Relaxed structures: I41/amd SrCu2O2(100) on 4H SiC(11-20)

1 cell of SrCu2O2(100) on 1 of SiC(11-20), with [010] along [1-100]; the film is strained by +2.3% and −1.7% in the plane and −0.4% along its normal. The learned potential PET-MAD placed the film on the substrate, for up to three pairs of terminations. DFT then relaxed up to 6 Å on each side of the interface, with the rest of the substrate held and the rest of the film rigid, and the same atoms of each slab alone.

The interface (48 C, 28 Cu, 28 O, 48 Si and 14 Sr atoms), relaxed in r2SCAN+rVV10:
166
Lattice="5.3243 0 0 0 10.0628 0 0 0 50.4" pbc="T T F"
C 2.645 1.851 7.235
C 2.679 6.88 7.239
C 0.902 4.351 7.316
C 4.418 9.383 7.318
Si 2.85 0.123 7.477
Si 1.081 2.62 7.504
Si 2.468 5.153 7.48
Si 4.242 7.652 7.506
Si 3.545 2.509 8.726
Si 1.777 7.544 8.726
C 5.302 1.866 8.773
C 3.55 4.388 8.77
Si 5.302 5.022 8.751
C 0.02 6.898 8.773
C 1.769 9.423 8.77
Si 0.018 10.053 8.754
C 2.665 1.886 10.31
Si 0.885 2.518 10.341
C 0.871 4.41 10.322
Si 2.649 5.029 10.337
C 2.658 6.919 10.309
Si 4.438 7.549 10.341
C 4.45 9.441 10.325
Si 2.672 10.06 10.337
C 5.322 1.882 11.862
Si 3.547 2.513 11.855
C 3.547 4.406 11.859
Si 5.322 5.027 11.861
C 0.002 6.913 11.861
Si 1.776 7.545 11.855
C 1.777 9.437 11.859
Si 0.002 10.059 11.861
C 2.662 1.884 13.396
Si 0.887 2.515 13.396
C 0.887 4.407 13.396
Si 2.662 5.03 13.396
C 2.662 6.916 13.396
Si 4.437 7.546 13.396
C 4.437 9.438 13.396
Si 2.662 10.062 13.396
C 0 1.884 14.933
Si 3.549 2.515 14.933
C 3.549 4.407 14.933
Si 0 5.03 14.933
C 0 6.916 14.933
Si 1.775 7.546 14.933
C 1.775 9.438 14.933
Si 0 10.062 14.933
C 2.662 1.884 16.469
Si 0.887 2.515 16.469
C 0.887 4.407 16.469
Si 2.662 5.03 16.469
C 2.662 6.916 16.469
Si 4.437 7.546 16.469
C 4.437 9.438 16.469
Si 2.662 10.062 16.469
C 0 1.884 18.006
Si 3.549 2.515 18.006
C 3.549 4.407 18.006
Si 0 5.03 18.006
C 0 6.916 18.006
Si 1.775 7.546 18.006
C 1.775 9.438 18.006
Si 0 10.062 18.006
C 2.662 1.882 19.542
Si 2.661 5.023 19.545
C 2.665 6.909 19.528
Si 4.437 7.543 19.542
Si 2.663 10.06 19.539
Si 0.887 2.516 19.551
C 0.882 4.408 19.566
C 4.438 9.438 19.551
Si 1.765 7.542 21.037
C 0.009 1.885 21.095
Si 3.56 2.519 21.065
C 3.54 4.401 21.075
Si 5.316 5.028 21.126
C 5.313 6.918 21.077
C 1.776 9.435 21.065
Si 5.323 10.058 21.1
C 2.665 1.863 22.617
Si 2.649 4.992 22.641
C 2.673 6.871 22.572
Si 4.422 7.542 22.638
Si 2.668 10.051 22.611
Si 0.895 2.52 22.654
C 0.88 4.395 22.709
C 4.425 9.431 22.651
Si 1.568 7.601 23.825
Si 3.681 2.591 23.987
C 1.709 9.382 24.037
C 3.569 4.354 24.089
C 5.287 6.884 24.124
Si 0.011 0.007 24.19
C 0.026 1.847 24.184
Si 5.239 5.07 24.253
Cu 2.709 8.668 25.529
Cu 1.304 2.185 25.593
O 4.621 9.659 25.669
O 0.357 4.872 25.922
Cu 3.599 1.093 26.237
Sr 2.809 4.941 26.512
Sr 0.1 7.497 26.643
O 2.611 2.486 26.88
O 2.897 7.37 26.919
Cu 0.147 3.64 27.385
Cu 2.759 8.738 28.112
O 0.04 2.709 29.005
Sr 0.072 0.171 29.234
Sr 2.73 2.62 29.243
O 2.696 0.1 29.265
O 2.744 5.11 29.276
Cu 1.404 6.371 29.257
Cu 4.082 6.378 29.254
O 0.087 7.678 29.286
Cu 0.062 3.966 30.382
Cu 2.725 8.934 30.642
O 0.071 0.021 31.894
Cu 1.405 1.288 31.894
Cu 4.064 1.292 31.895
O 2.732 2.562 31.895
O 0.071 5.061 31.895
Sr 2.733 5.066 31.895
Sr 0.071 7.581 31.894
O 2.733 7.585 31.894
Cu 0.072 3.806 33.242
Cu 2.732 8.836 33.247
Sr 0.071 0.034 34.593
O 2.733 0.03 34.594
Sr 2.734 2.549 34.593
O 0.071 2.553 34.592
O 2.733 5.052 34.593
Cu 1.402 6.324 34.594
Cu 4.067 6.319 34.593
O 0.07 7.593 34.594
Cu 0.07 3.805 35.945
Cu 2.734 8.837 35.941
O 0.071 0.021 37.292
Cu 1.405 1.288 37.292
Cu 4.064 1.292 37.293
O 2.732 2.562 37.292
O 0.071 5.061 37.293
Sr 2.733 5.066 37.292
Sr 0.071 7.581 37.292
O 2.733 7.585 37.291
Cu 2.733 8.903 38.562
Cu 0.071 3.838 38.669
O 2.731 0.007 39.956
Sr 0.07 0.108 40.005
Sr 2.731 2.571 40.017
O 2.734 5.084 39.969
Cu 1.398 6.364 40.01
Cu 4.069 6.362 40.01
O 0.071 7.66 40.004
O 0.07 2.647 40.07
Cu 2.733 8.487 41.038
Cu 0.071 4.002 41.355
O 0.069 0.15 42.579
O 2.732 2.635 42.561
O 0.07 5.308 42.616
Cu 1.393 1.405 42.742
Cu 4.067 1.402 42.744
Sr 2.732 5.073 42.68
Sr 0.069 7.694 42.658
O 2.732 7.645 42.762
Cu 2.728 9.505 43.183

The strained slab of I41/amd SrCu2O2(100) alone (28 Cu, 28 O and 14 Sr atoms), relaxed in r2SCAN+rVV10:
70
Lattice="5.3243 0 0 0 10.0628 0 0 0 30.24" pbc="T T F"
Cu 2.732 9.479 6.57
O 2.734 7.627 6.942
Cu 1.413 1.381 6.964
Cu 4.055 1.379 6.964
O 0.073 0.152 7.119
O 2.735 2.617 7.13
Sr 2.734 5.065 7.069
O 0.073 5.303 7.111
Sr 0.072 7.683 7.06
Cu 0.073 3.974 8.351
Cu 2.735 8.457 8.693
O 0.073 2.624 9.637
O 2.735 0.001 9.747
Sr 0.073 0.091 9.725
Sr 2.735 2.555 9.723
O 2.735 5.073 9.731
Cu 1.403 6.354 9.693
Cu 4.066 6.354 9.693
O 0.073 7.641 9.688
Cu 0.073 3.834 11.03
Cu 2.736 8.902 11.155
O 0.074 0.009 12.417
Cu 1.408 1.276 12.417
Cu 4.066 1.28 12.418
O 2.735 2.55 12.418
O 0.074 5.05 12.418
Sr 2.736 5.054 12.417
Sr 0.074 7.569 12.417
O 2.736 7.573 12.416
Cu 0.075 3.794 13.765
Cu 2.735 8.824 13.769
Sr 0.073 0.022 15.116
O 2.736 0.018 15.117
O 0.073 2.541 15.115
Sr 2.736 2.537 15.116
O 2.736 5.04 15.116
Cu 1.404 6.312 15.117
Cu 4.07 6.307 15.116
O 0.073 7.582 15.116
Cu 0.073 3.793 16.468
Cu 2.737 8.825 16.464
O 0.074 0.009 17.815
Cu 1.408 1.276 17.815
Cu 4.066 1.28 17.815
O 2.735 2.55 17.815
O 0.074 5.05 17.816
Sr 2.736 5.054 17.815
Sr 0.074 7.569 17.815
O 2.736 7.573 17.814
Cu 2.735 8.892 19.084
Cu 0.074 3.826 19.192
Sr 0.073 0.096 20.528
Sr 2.734 2.559 20.54
O 2.736 5.073 20.492
Cu 1.401 6.353 20.533
Cu 4.072 6.351 20.533
O 0.073 7.648 20.526
O 2.734 10.058 20.479
O 0.072 2.636 20.592
Cu 2.736 8.475 21.56
Cu 0.073 3.99 21.878
O 0.071 0.139 23.102
O 2.735 2.623 23.084
O 0.072 5.296 23.139
Sr 2.735 5.061 23.203
Sr 0.072 7.682 23.181
Cu 1.396 1.393 23.265
Cu 4.07 1.39 23.266
O 2.735 7.633 23.285
Cu 2.73 9.494 23.706
